Relaxed point defects in Cu2Al2Se3S (C2)

Each is one defect in a periodic cell, named by the atoms that it adds and removes. Nearby atoms may have rearranged, and its site needn't be the most stable one. Unless it was free, the lattice is the bulk crystal's, which may come from another functional.

Cd in place of one Al atom (Al11CdCu12S6Se18, charge -1), loosely relaxed in r2SCAN:
48
Lattice="3.6279 -8.2782 4.936 3.6279 8.2782 4.936 -4.9292 0 9.8682" pbc="T T T"
Se 1.174 -1.417 3.684
Se 1.252 4.16 3.878
Cu -0.724 -0.01 4.264
Se 3.596 1.251 4.938
Cu 1.783 -2.732 5.629
Cu 1.859 2.77 5.731
Se -0.027 1.293 6.182
Cd 4.184 -5.653 6.811
Al 4.193 -0.133 6.795
Al 4.191 5.442 6.803
S 2.394 -1.406 7.389
S 2.194 -7.059 7.455
S 2.427 4.151 7.452
Al 0.545 -5.696 8.024
Al 0.617 -0.126 7.997
Al 0.6 5.391 8.016
Se -1.239 -1.49 8.617
Se 4.857 1.276 8.611
Se -1.245 4.022 8.644
Cu 2.941 -2.74 9.142
Cu -3.076 0.012 9.107
Cu 3.029 2.761 9.145
Se 1.241 1.263 9.849
Se 1.156 -4.264 9.862
Se 1.128 6.771 9.902
Cu -0.632 -2.777 10.59
Cu 5.407 -0.052 10.572
Cu -0.536 2.751 10.597
Se -2.302 1.202 11.04
Se 3.555 -1.5 11.129
Se 3.595 4.035 11.13
Al 1.726 -5.641 11.739
Al 1.719 -0.123 11.747
Al 1.724 5.373 11.745
S -0.074 -6.903 12.325
S -0.044 -1.423 12.325
S -0.082 4.136 12.34
Al -1.866 -5.592 12.9
Al -1.837 -0.137 12.898
Al -1.865 5.425 12.988
Se 2.273 1.283 13.597
Cu 0.533 -2.769 14.051
Cu 0.423 2.762 14.074
Se -1.363 -4.115 14.646
Se -1.261 6.858 14.811
Cu 2.966 -0.004 15.543
Se 1.123 -1.494 16.047
Se 1.094 4.065 15.993

Cd in place of one Al atom (Al11CdCu12S6Se18, charge +1), loosely relaxed in r2SCAN:
48
Lattice="3.6279 -8.2782 4.936 3.6279 8.2782 4.936 -4.9292 0 9.8682" pbc="T T T"
Se 1.171 -1.392 3.668
Se 1.245 4.163 3.885
Cu -0.732 0.008 4.27
Se 3.597 1.277 4.927
Cu 1.788 -2.69 5.61
Cu 1.863 2.774 5.731
Se -0.021 1.302 6.195
Cd 4.207 -5.627 6.801
Al 4.18 -0.103 6.799
Al 4.199 5.437 6.797
S 2.222 -7.061 7.443
S 2.398 -1.413 7.403
S 2.412 4.162 7.455
Al 0.564 -5.677 8.008
Al 0.596 -0.135 8.004
Al 0.599 5.427 8.025
Se -1.261 -1.502 8.633
Se 4.836 1.293 8.63
Se -1.27 4.054 8.65
Cu -3.09 -0.004 9.136
Cu 2.929 -2.763 9.16
Cu 3.001 2.768 9.15
Se 1.158 -4.257 9.867
Se 1.224 1.282 9.852
Se 1.128 6.807 9.913
Cu -0.624 -2.787 10.59
Cu 5.414 -0.057 10.577
Cu -0.548 2.748 10.553
Se -2.295 1.201 11.02
Se 3.567 -1.484 11.11
Se 3.603 4.058 11.114
Al 1.717 -5.637 11.749
Al 1.713 5.377 11.745
Al 1.731 -0.095 11.759
S -0.08 -6.903 12.35
S -0.024 -1.422 12.313
S -0.099 4.127 12.328
Al -1.877 -5.584 12.9
Al -1.812 -0.131 12.902
Al -1.874 5.443 12.963
Se 2.296 1.301 13.604
Cu 0.512 -2.751 14.068
Cu 0.438 2.76 14.057
Se -1.367 -4.083 14.653
Se -1.272 6.858 14.805
Cu 2.967 0.009 15.552
Se 1.114 -1.462 16.038
Se 1.103 4.062 15.984

Cd in place of one Al atom (Al11CdCu12S6Se18, atomic moments summing to 0.9 μB), loosely relaxed in r2SCAN:
48
Lattice="3.6279 -8.2782 4.936 3.6279 8.2782 4.936 -4.9292 0 9.8682" pbc="T T T"
Se 1.174 -1.411 3.675
Se 1.249 4.154 3.876
Cu -0.727 -0.009 4.272
Se 3.594 1.257 4.933
Cu 1.781 -2.72 5.618
Cu 1.857 2.768 5.732
Se -0.027 1.291 6.19
Cd 4.195 -5.65 6.806
Al 4.181 -0.127 6.795
Al 4.192 5.43 6.799
S 2.209 -7.071 7.448
S 2.391 -1.418 7.397
S 2.415 4.151 7.453
Al 0.554 -5.699 8.017
Al 0.6 -0.141 8
Al 0.597 5.406 8.02
Se -1.255 -1.505 8.622
Se 4.84 1.277 8.617
Se -1.259 4.03 8.643
Cu -3.089 -0.002 9.12
Cu 3.009 2.756 9.146
Cu 2.933 -2.765 9.15
Se 1.153 -4.268 9.865
Se 1.229 1.261 9.851
Se 1.124 6.783 9.907
Cu -0.634 -2.788 10.59
Cu 5.405 -0.063 10.573
Cu -0.542 2.738 10.572
Se -2.301 1.191 11.03
Se 3.554 -1.498 11.118
Se 3.594 4.035 11.124
Al 1.716 -5.648 11.742
Al 1.714 5.367 11.742
Al 1.72 -0.116 11.757
S -0.083 -6.908 12.338
S -0.035 -1.434 12.32
S -0.095 4.125 12.331
Al -1.878 -5.595 12.899
Al -1.821 -0.142 12.902
Al -1.872 5.429 12.972
Se 2.283 1.286 13.597
Cu 0.52 -2.773 14.061
Cu 0.427 2.756 14.062
Se -1.369 -4.107 14.651
Se -1.269 6.851 14.808
Cu 2.962 -0.001 15.547
Se 1.113 -1.484 16.042
Se 1.093 4.055 15.988
